Relaxed structures: R-3m Sb(0001) on Fd-3m YPt2(110)

10 cells of Sb(0001) on 4 of YPt2(110), with [10-10] along [001]; the film is strained by +1.8% and −0.3% in the plane and −1.0% along its normal. The learned potential PET-MAD placed the film on the substrate, for up to three pairs of terminations. DFT then relaxed up to 6 Å on each side of the interface, with the rest of the substrate held and the rest of the film rigid, and the same atoms of each slab alone.

The interface (Pt80Sb80Y40), relaxed in r2SCAN+rVV10:
200
Lattice="0 7.6326 0 -21.5884 0 0 0 0 40.32" pbc="T T F"
Y -18.888 3.676 7.088
Y -13.491 3.676 7.088
Y -8.094 3.676 7.088
Y -2.697 3.676 7.088
Y -21.584 5.869 7.086
Y -16.187 5.869 7.086
Y -10.79 5.869 7.086
Y -5.393 5.869 7.086
Pt -17.537 0.95 7.418
Pt -12.14 0.95 7.418
Pt -6.742 0.95 7.418
Pt -1.345 0.95 7.418
Pt -20.237 0.961 7.418
Pt -14.84 0.961 7.418
Pt -9.443 0.961 7.418
Pt -4.046 0.961 7.418
Pt -16.195 3.143 8.025
Pt -10.798 3.143 8.025
Pt -5.401 3.143 8.025
Pt -0.004 3.143 8.025
Pt -18.893 6.404 8.029
Pt -13.495 6.404 8.029
Pt -8.098 6.404 8.029
Pt -2.701 6.404 8.029
Pt -20.233 4.763 9.707
Pt -17.535 4.778 9.705
Pt -14.836 4.763 9.707
Pt -12.138 4.778 9.705
Pt -9.439 4.763 9.707
Pt -6.74 4.778 9.705
Pt -4.042 4.763 9.707
Pt -1.343 4.778 9.705
Y -21.581 0.009 9.799
Y -16.183 0.009 9.799
Y -10.786 0.009 9.799
Y -5.389 0.009 9.799
Y -18.883 1.896 9.8
Y -13.486 1.896 9.8
Y -8.089 1.896 9.8
Y -2.692 1.896 9.8
Pt -16.193 2.851 10.979
Pt -10.796 2.851 10.979
Pt -5.399 2.851 10.979
Pt -0.002 2.851 10.979
Pt -18.89 6.691 10.979
Pt -13.493 6.691 10.979
Pt -8.096 6.691 10.979
Pt -2.699 6.691 10.979
Pt -20.239 0.954 12.347
Pt -17.541 0.954 12.347
Pt -14.842 0.954 12.347
Pt -12.143 0.954 12.347
Pt -9.445 0.954 12.347
Pt -6.746 0.954 12.347
Pt -4.048 0.954 12.347
Pt -1.349 0.954 12.347
Y -18.89 3.816 12.347
Y -13.493 3.816 12.347
Y -8.096 3.816 12.347
Y -2.699 3.816 12.347
Y -16.191 5.724 12.347
Y -10.794 5.724 12.347
Y -5.397 5.724 12.347
Y 0 5.724 12.347
Pt -16.191 2.862 13.697
Pt -10.794 2.862 13.697
Pt -5.397 2.862 13.697
Pt 0 2.862 13.697
Pt -18.89 6.679 13.697
Pt -13.493 6.679 13.697
Pt -8.096 6.679 13.697
Pt -2.699 6.679 13.697
Y -16.18 0.04 14.996
Y -10.76 0.012 14.998
Y -5.423 0.013 14.999
Y -0.004 0.039 14.997
Y -13.476 1.902 14.983
Y -2.707 1.902 14.983
Pt -14.823 4.718 15.022
Pt -1.342 4.737 15.021
Pt -20.226 4.795 15.024
Pt -17.527 4.814 15.023
Pt -12.124 4.782 15.003
Pt -9.431 4.787 14.981
Pt -6.734 4.805 14.98
Pt -4.041 4.763 15.002
Y -18.886 1.932 15.097
Y -8.091 2.003 15.074
Pt -18.89 6.712 16.343
Pt -8.094 6.671 16.301
Pt -21.493 2.905 16.436
Pt -16.287 2.907 16.436
Pt -13.511 6.584 16.397
Pt -2.681 6.583 16.398
Pt -10.753 3.01 16.479
Pt -5.439 3.01 16.479
Pt -12.141 0.961 17.47
Pt -4.046 0.964 17.469
Pt -9.447 0.935 17.571
Pt -6.739 0.934 17.573
Pt -14.835 0.962 17.58
Pt -1.353 0.959 17.58
Y -13.472 3.696 17.726
Y -2.714 3.696 17.726
Y -10.726 5.73 17.733
Y -5.46 5.731 17.734
Y -16.16 5.794 17.656
Y -0.026 5.793 17.656
Pt -20.246 0.923 17.771
Pt -17.53 0.922 17.77
Y -18.887 3.59 18.011
Y -8.094 3.511 18.15
Pt -8.093 6.314 18.925
Pt -18.887 6.333 18.992
Pt -16.023 3.108 19.14
Pt -0.163 3.107 19.14
Pt -13.282 6.513 19.055
Pt -2.906 6.515 19.056
Pt -10.829 2.873 19.212
Pt -5.356 2.875 19.212
Sb -10.187 0.42 20.146
Sb -6.011 0.426 20.152
Sb -14.815 0.816 20.292
Sb -1.371 0.815 20.292
Sb -18.887 1.079 20.39
Sb -12.446 4.567 20.596
Sb -3.74 4.567 20.595
Sb -20.682 5.051 20.599
Sb -17.092 5.052 20.599
Sb -8.095 5.063 21.162
Sb -14.804 3.382 21.732
Sb -1.381 3.381 21.731
Sb -12.473 7.294 21.785
Sb -3.718 7.295 21.781
Sb -10.181 3.293 21.853
Sb -6.005 3.295 21.853
Sb -8.101 0.116 22.238
Sb -20.957 7.597 22.236
Sb -16.817 7.598 22.236
Sb -18.887 3.589 22.291
Sb -18.888 6.087 24.241
Sb -14.593 6.146 24.25
Sb -1.595 6.146 24.249
Sb -21.056 2.296 24.253
Sb -16.721 2.296 24.253
Sb -12.421 2.326 24.26
Sb -8.094 2.34 24.311
Sb -3.767 2.326 24.261
Sb -10.261 6.16 24.268
Sb -5.927 6.16 24.268
Sb -18.888 1.06 25.785
Sb -14.571 1.06 25.785
Sb -10.253 1.06 25.785
Sb -5.935 1.06 25.785
Sb -1.618 1.06 25.785
Sb -21.047 4.876 25.785
Sb -16.729 4.876 25.785
Sb -12.412 4.876 25.785
Sb -8.094 4.876 25.785
Sb -3.776 4.876 25.785
Sb -18.888 3.604 28.024
Sb -14.571 3.604 28.024
Sb -10.253 3.604 28.024
Sb -5.935 3.604 28.024
Sb -1.618 3.604 28.024
Sb -21.047 7.42 28.024
Sb -16.729 7.42 28.024
Sb -12.412 7.42 28.024
Sb -8.094 7.42 28.024
Sb -3.776 7.42 28.024
Sb -21.047 2.32 29.5
Sb -16.729 2.32 29.5
Sb -12.412 2.32 29.5
Sb -8.094 2.32 29.5
Sb -3.776 2.32 29.5
Sb -18.888 6.136 29.5
Sb -14.571 6.136 29.5
Sb -10.253 6.136 29.5
Sb -5.935 6.136 29.5
Sb -1.617 6.136 29.5
Sb -18.889 1.021 31.809
Sb -14.571 1.021 31.809
Sb -10.253 1.021 31.809
Sb -5.936 1.021 31.809
Sb -1.618 1.021 31.809
Sb -21.047 4.837 31.809
Sb -16.73 4.837 31.809
Sb -12.412 4.837 31.809
Sb -8.094 4.837 31.809
Sb -3.777 4.837 31.809
Sb -18.889 3.549 33.293
Sb -14.571 3.549 33.293
Sb -10.254 3.549 33.293
Sb -5.936 3.549 33.293
Sb -1.618 3.549 33.293
Sb -21.048 7.365 33.293
Sb -16.73 7.365 33.293
Sb -12.412 7.365 33.293
Sb -8.095 7.365 33.293
Sb -3.777 7.365 33.293

The strained slab of R-3m Sb(0001) alone (Sb80), relaxed in r2SCAN+rVV10:
80
Lattice="0 7.6326 0 -21.5884 0 0 0 0 25.92" pbc="T T F"
Sb -18.889 1.037 6.562
Sb -14.57 1.037 6.562
Sb -10.253 1.038 6.562
Sb -5.935 1.037 6.562
Sb -1.617 1.037 6.562
Sb -21.047 4.853 6.562
Sb -16.73 4.854 6.562
Sb -12.411 4.854 6.562
Sb -8.094 4.854 6.562
Sb -3.776 4.854 6.562
Sb -18.889 3.581 8.068
Sb -14.57 3.581 8.068
Sb -10.252 3.581 8.068
Sb -5.935 3.581 8.068
Sb -1.618 3.581 8.068
Sb -21.047 7.397 8.068
Sb -16.729 7.398 8.068
Sb -12.411 7.398 8.069
Sb -8.093 7.398 8.068
Sb -3.776 7.397 8.068
Sb -5.937 6.092 10.35
Sb -21.049 2.276 10.35
Sb -16.731 2.276 10.35
Sb -12.414 2.276 10.35
Sb -8.096 2.276 10.35
Sb -3.778 2.276 10.35
Sb -18.89 6.092 10.35
Sb -14.573 6.092 10.35
Sb -10.255 6.092 10.35
Sb -1.619 6.092 10.35
Sb -18.89 1.001 11.845
Sb -14.572 1.001 11.845
Sb -10.255 1.001 11.845
Sb -5.937 1.001 11.845
Sb -1.619 1.001 11.845
Sb -21.049 4.818 11.845
Sb -16.731 4.818 11.845
Sb -12.414 4.818 11.845
Sb -8.096 4.818 11.845
Sb -3.778 4.818 11.845
Sb -18.89 3.546 14.084
Sb -14.572 3.546 14.084
Sb -10.255 3.546 14.084
Sb -5.937 3.546 14.084
Sb -1.619 3.546 14.084
Sb -21.049 7.362 14.084
Sb -16.731 7.362 14.084
Sb -12.414 7.362 14.084
Sb -8.096 7.362 14.084
Sb -3.778 7.362 14.084
Sb -21.049 2.262 15.56
Sb -16.731 2.262 15.56
Sb -12.413 2.262 15.56
Sb -8.096 2.262 15.56
Sb -3.778 2.262 15.56
Sb -18.89 6.078 15.56
Sb -14.572 6.078 15.56
Sb -10.255 6.078 15.56
Sb -5.937 6.078 15.56
Sb -1.619 6.078 15.56
Sb -18.89 0.962 17.869
Sb -14.573 0.962 17.869
Sb -10.255 0.962 17.869
Sb -5.937 0.962 17.869
Sb -1.62 0.962 17.869
Sb -21.049 4.779 17.869
Sb -16.731 4.779 17.869
Sb -12.414 4.779 17.869
Sb -8.096 4.779 17.869
Sb -3.778 4.779 17.869
Sb -18.891 3.49 19.353
Sb -14.573 3.49 19.353
Sb -10.255 3.49 19.353
Sb -5.938 3.49 19.353
Sb -1.62 3.49 19.353
Sb -21.049 7.306 19.353
Sb -16.732 7.306 19.353
Sb -12.414 7.306 19.353
Sb -8.097 7.306 19.353
Sb -3.779 7.306 19.353

The interface (Pt80Sb80Y40), relaxed in r2SCAN+rVV10:
200
Lattice="0 7.6326 0 -21.5884 0 0 0 0 40.32" pbc="T T F"
Pt -18.889 7.082 6.567
Pt -13.492 7.082 6.567
Pt -8.095 7.082 6.567
Pt -2.697 7.082 6.567
Y -18.888 1.998 7.605
Y -13.491 1.998 7.605
Y -8.094 1.998 7.605
Y -2.697 1.998 7.605
Y -21.585 7.428 7.557
Y -16.188 7.428 7.557
Y -10.791 7.428 7.557
Y -5.394 7.428 7.557
Pt -20.251 4.702 7.978
Pt -17.527 4.707 7.979
Pt -14.854 4.702 7.978
Pt -12.13 4.707 7.979
Pt -9.456 4.702 7.978
Pt -6.733 4.707 7.979
Pt -4.059 4.702 7.978
Pt -1.336 4.707 7.979
Pt -16.193 2.526 8.677
Pt -10.796 2.526 8.677
Pt -5.399 2.526 8.677
Pt -0.002 2.526 8.677
Pt -18.892 6.668 9.129
Pt -13.495 6.668 9.129
Pt -8.098 6.668 9.129
Pt -2.7 6.668 9.129
Pt -20.24 0.966 10.411
Pt -17.537 0.961 10.415
Pt -14.843 0.966 10.411
Pt -12.14 0.961 10.415
Pt -9.446 0.966 10.411
Pt -6.743 0.961 10.415
Pt -4.049 0.966 10.411
Pt -1.346 0.961 10.415
Y -18.886 3.785 10.416
Y -13.489 3.785 10.416
Y -8.092 3.785 10.416
Y -2.695 3.785 10.416
Y -21.586 5.72 10.439
Y -16.189 5.72 10.439
Y -10.792 5.72 10.439
Y -5.394 5.72 10.439
Pt -16.191 2.923 11.628
Pt -10.794 2.923 11.628
Pt -5.396 2.923 11.628
Pt 0.001 2.923 11.628
Pt -18.892 6.707 11.768
Pt -13.494 6.707 11.768
Pt -8.097 6.707 11.768
Pt -2.7 6.707 11.768
Y -16.191 0 13.052
Y -10.794 0 13.052
Y -5.397 0 13.052
Y 0 0 13.052
Y -18.89 1.908 13.052
Y -13.493 1.908 13.052
Y -8.096 1.908 13.052
Y -2.699 1.908 13.052
Pt -20.239 4.77 13.052
Pt -17.541 4.77 13.052
Pt -14.842 4.77 13.052
Pt -12.143 4.77 13.052
Pt -9.445 4.77 13.052
Pt -6.746 4.77 13.052
Pt -4.048 4.77 13.052
Pt -1.349 4.77 13.052
Pt -10.842 2.887 14.444
Pt -5.398 2.86 14.394
Pt -0.005 2.862 14.397
Pt -2.702 6.625 14.437
Pt -13.497 6.709 14.364
Pt -16.152 2.896 14.451
Pt -18.876 6.643 14.451
Pt -8.114 6.643 14.452
Pt -6.71 0.924 15.693
Pt -1.319 0.911 15.675
Pt -20.209 0.975 15.69
Pt -17.513 0.961 15.696
Pt -9.406 1.013 15.693
Pt -4.01 0.964 15.676
Y -18.881 3.83 15.655
Y -13.486 3.836 15.683
Y -8.087 3.829 15.655
Y -2.69 3.808 15.695
Y -21.582 5.724 15.661
Y -16.19 5.733 15.713
Y -10.78 5.728 15.707
Y -5.386 5.726 15.662
Pt -14.813 0.945 15.755
Pt -12.105 0.887 15.76
Pt -13.506 6.568 16.985
Pt -2.701 6.798 17.141
Pt -0.044 2.648 17.232
Pt -5.36 2.657 17.225
Pt -18.87 6.813 17.159
Pt -8.123 6.82 17.16
Pt -16.195 2.634 17.331
Pt -10.795 2.639 17.322
Pt -20.236 4.704 18.129
Pt -6.745 4.713 18.129
Pt -9.448 4.744 18.175
Pt -4.051 4.718 18.179
Pt -1.343 4.72 18.178
Pt -17.532 4.75 18.188
Y -13.488 1.988 18.345
Pt -14.854 4.705 18.35
Pt -12.128 4.714 18.342
Y -18.939 1.976 18.35
Y -8.04 1.979 18.36
Y -2.703 1.946 18.457
Y -5.372 7.405 18.483
Y -0.03 7.414 18.478
Y -16.228 7.496 18.536
Y -10.752 7.495 18.522
Pt -13.479 6.947 19.591
Pt -19.06 6.742 19.842
Pt -7.946 6.74 19.842
Pt -2.698 6.738 19.812
Sb -2.737 4.268 20.694
Sb -19.909 4.38 20.787
Sb -7.165 4.36 20.779
Sb -15.664 5.017 20.909
Sb -11.416 5.028 20.929
Sb -17.744 1.202 21.165
Sb -9.307 1.208 21.161
Sb -0.666 1.337 21.177
Sb -4.83 1.35 21.186
Sb -13.536 1.17 21.413
Sb -19.993 7.447 22.272
Sb -7.073 7.451 22.286
Sb -2.747 7.439 22.39
Sb -4.934 3.873 22.625
Sb -0.547 3.866 22.632
Sb -13.54 3.974 22.62
Sb -17.737 3.849 22.668
Sb -9.332 3.848 22.672
Sb -15.709 7.523 22.772
Sb -11.353 7.535 22.771
Sb -15.712 2.393 24.78
Sb -11.36 2.396 24.783
Sb -20.012 2.454 24.79
Sb -7.063 2.456 24.789
Sb -2.742 2.451 24.781
Sb -17.865 6.228 24.769
Sb -13.536 6.242 24.812
Sb -9.21 6.229 24.767
Sb -4.9 6.258 24.796
Sb -0.587 6.256 24.792
Sb -17.854 1.178 26.306
Sb -13.537 1.178 26.306
Sb -9.219 1.178 26.306
Sb -4.901 1.178 26.306
Sb -0.584 1.178 26.306
Sb -20.013 4.994 26.306
Sb -15.695 4.994 26.306
Sb -11.378 4.994 26.306
Sb -7.06 4.994 26.306
Sb -2.742 4.994 26.306
Sb -17.854 3.722 28.546
Sb -13.537 3.722 28.546
Sb -9.219 3.722 28.546
Sb -4.901 3.722 28.546
Sb -0.584 3.722 28.546
Sb -20.013 7.538 28.546
Sb -15.695 7.538 28.546
Sb -11.378 7.538 28.546
Sb -7.06 7.538 28.546
Sb -2.742 7.538 28.546
Sb -20.013 2.438 30.021
Sb -15.695 2.438 30.021
Sb -11.378 2.438 30.021
Sb -7.06 2.438 30.021
Sb -2.742 2.438 30.021
Sb -17.854 6.254 30.021
Sb -13.537 6.254 30.021
Sb -9.219 6.254 30.021
Sb -4.901 6.254 30.021
Sb -0.584 6.254 30.021
Sb -17.855 1.138 32.331
Sb -13.537 1.138 32.331
Sb -9.219 1.138 32.331
Sb -4.902 1.138 32.331
Sb -0.584 1.138 32.331
Sb -20.013 4.955 32.331
Sb -15.696 4.955 32.331
Sb -11.378 4.955 32.331
Sb -7.06 4.955 32.331
Sb -2.743 4.955 32.331
Sb -17.855 3.666 33.815
Sb -13.537 3.666 33.815
Sb -9.22 3.666 33.815
Sb -4.902 3.666 33.815
Sb -0.584 3.666 33.815
Sb -20.014 7.483 33.815
Sb -15.696 7.483 33.815
Sb -11.378 7.483 33.815
Sb -7.061 7.483 33.815
Sb -2.743 7.483 33.815

The interface (Pt80Sb80Y40), relaxed in r2SCAN+rVV10:
200
Lattice="0 7.6326 0 -21.5884 0 0 0 0 40.32" pbc="T T F"
Pt -16.198 2.519 6.69
Pt -10.801 2.519 6.69
Pt -5.404 2.519 6.69
Pt -0.007 2.519 6.69
Pt -18.895 7.035 6.696
Pt -13.498 7.035 6.696
Pt -8.101 7.035 6.696
Pt -2.704 7.035 6.696
Y -18.895 2.052 7.613
Y -13.498 2.052 7.613
Y -8.101 2.052 7.613
Y -2.704 2.052 7.613
Y -16.195 7.498 7.618
Y -10.798 7.498 7.618
Y -5.401 7.498 7.618
Y -0.004 7.498 7.618
Pt -20.244 4.776 7.959
Pt -17.546 4.769 7.958
Pt -14.846 4.776 7.959
Pt -12.149 4.769 7.958
Pt -9.449 4.776 7.959
Pt -6.752 4.769 7.958
Pt -4.052 4.776 7.959
Pt -1.355 4.769 7.958
Pt -16.19 2.881 9.27
Pt -10.793 2.881 9.27
Pt -5.396 2.881 9.27
Pt 0.001 2.881 9.27
Pt -18.89 6.658 9.275
Pt -13.492 6.658 9.275
Pt -8.095 6.658 9.275
Pt -2.698 6.658 9.275
Pt -20.235 0.957 10.57
Pt -17.536 0.952 10.572
Pt -14.838 0.957 10.57
Pt -12.139 0.952 10.572
Pt -9.441 0.957 10.57
Pt -6.742 0.952 10.572
Pt -4.044 0.957 10.57
Pt -1.345 0.952 10.572
Y -18.888 3.793 10.554
Y -13.491 3.793 10.554
Y -8.094 3.793 10.554
Y -2.697 3.793 10.554
Y -16.191 5.747 10.555
Y -10.794 5.747 10.555
Y -5.397 5.747 10.555
Y 0 5.747 10.555
Pt -16.191 2.862 11.905
Pt -10.794 2.862 11.905
Pt -5.397 2.862 11.905
Pt 0 2.862 11.905
Pt -18.89 6.679 11.905
Pt -13.493 6.679 11.905
Pt -8.096 6.679 11.905
Pt -2.699 6.679 11.905
Y -16.191 0 13.254
Y -10.794 0 13.254
Y -5.397 0 13.254
Y 0 0 13.254
Y -18.89 1.908 13.254
Y -13.493 1.908 13.254
Y -8.096 1.908 13.254
Y -2.699 1.908 13.254
Pt -20.239 4.77 13.254
Pt -17.541 4.77 13.254
Pt -14.842 4.77 13.254
Pt -12.143 4.77 13.254
Pt -9.445 4.77 13.254
Pt -6.746 4.77 13.254
Pt -4.048 4.77 13.254
Pt -1.349 4.77 13.254
Pt -10.853 2.789 14.543
Pt -0.01 2.844 14.493
Pt -16.224 2.875 14.629
Pt -5.364 2.86 14.623
Pt -13.467 6.64 14.634
Pt -8.074 6.644 14.62
Pt -18.894 6.722 14.6
Pt -2.668 6.665 14.625
Pt -9.458 0.886 15.843
Y -18.916 3.929 15.808
Y -8.117 3.886 15.807
Y -2.655 3.931 15.825
Pt -14.833 0.942 15.876
Pt -4.081 0.879 15.937
Pt -20.25 1.05 15.876
Pt -6.765 0.979 15.9
Pt -1.377 1.038 15.861
Y -13.558 3.759 15.936
Y -10.86 5.681 15.88
Y -16.144 5.778 15.945
Y -5.39 5.758 15.884
Pt -17.519 0.93 15.979
Pt -12.14 0.909 16.003
Y -0.043 5.929 16.107
Pt -0.043 3.001 17.123
Pt -10.67 2.793 17.198
Pt -16.101 2.725 17.385
Pt -13.597 6.75 17.42
Pt -19.043 6.807 17.381
Pt -8.072 6.84 17.45
Pt -5.346 2.67 17.455
Pt -2.577 6.86 17.493
Pt -12.206 4.591 18.345
Pt -17.597 4.762 18.297
Pt -6.751 4.764 18.332
Pt -4.058 4.834 18.338
Y -18.977 1.973 18.397
Y -2.663 2.002 18.377
Y -8.021 2.093 18.39
Pt -9.473 4.787 18.523
Pt -20.24 4.755 18.578
Y -10.614 7.49 18.596
Y -13.591 1.869 18.66
Pt -1.398 4.787 18.693
Y -5.38 7.594 18.701
Pt -14.907 4.786 18.799
Y -16.396 7.424 18.84
Y -21.518 7.285 19.281
Sb -0.002 2.75 19.909
Sb -10.846 2.609 19.951
Sb -16.422 2.876 20.112
Sb -13.104 6.383 20.14
Sb -5.491 4.979 20.739
Sb -18.862 5.525 20.748
Sb -19.013 0.645 21.206
Sb -9.559 5.402 21.154
Sb -7.559 1.325 21.282
Sb -3.423 1.279 21.265
Sb -1.475 5.318 21.332
Sb -15.684 5.645 21.411
Sb -14.734 0.857 21.526
Sb -9.993 0.321 22.327
Sb -11.836 4.125 22.304
Sb -1.001 0.287 22.42
Sb -20.791 4.021 22.522
Sb -7.515 3.951 22.608
Sb -5.507 7.501 22.61
Sb -3.57 3.864 22.657
Sb -9.919 2.743 24.58
Sb -18.496 2.68 24.679
Sb -14.184 2.692 24.681
Sb -5.557 2.658 24.747
Sb -1.206 2.697 24.66
Sb -20.673 6.472 24.662
Sb -16.349 6.517 24.7
Sb -12.002 6.484 24.669
Sb -7.732 6.53 24.698
Sb -3.364 6.5 24.713
Sb -20.656 1.411 26.192
Sb -16.339 1.411 26.192
Sb -12.021 1.411 26.192
Sb -7.703 1.411 26.192
Sb -3.386 1.411 26.192
Sb -18.498 5.228 26.192
Sb -14.18 5.228 26.192
Sb -9.862 5.228 26.192
Sb -5.545 5.228 26.192
Sb -1.227 5.228 26.192
Sb -18.498 0.139 28.432
Sb -14.18 0.139 28.432
Sb -9.862 0.139 28.432
Sb -5.545 0.139 28.432
Sb -1.227 0.139 28.432
Sb -20.656 3.956 28.432
Sb -16.339 3.956 28.432
Sb -12.021 3.956 28.432
Sb -7.703 3.956 28.432
Sb -3.386 3.956 28.432
Sb -18.498 2.672 29.907
Sb -14.18 2.672 29.907
Sb -9.862 2.672 29.907
Sb -5.544 2.672 29.907
Sb -1.227 2.672 29.907
Sb -20.656 6.488 29.907
Sb -16.339 6.488 29.907
Sb -12.021 6.488 29.907
Sb -7.703 6.488 29.907
Sb -3.386 6.488 29.907
Sb -20.657 1.372 32.217
Sb -16.339 1.372 32.217
Sb -12.021 1.372 32.217
Sb -7.704 1.372 32.217
Sb -3.386 1.372 32.217
Sb -18.498 5.189 32.217
Sb -14.18 5.189 32.217
Sb -9.863 5.189 32.217
Sb -5.545 5.189 32.217
Sb -1.227 5.189 32.217
Sb -18.498 0.084 33.701
Sb -14.181 0.084 33.701
Sb -9.863 0.084 33.701
Sb -5.545 0.084 33.701
Sb -1.228 0.084 33.701
Sb -20.657 3.9 33.701
Sb -16.339 3.9 33.701
Sb -12.022 3.9 33.701
Sb -7.704 3.9 33.701
Sb -3.386 3.9 33.701
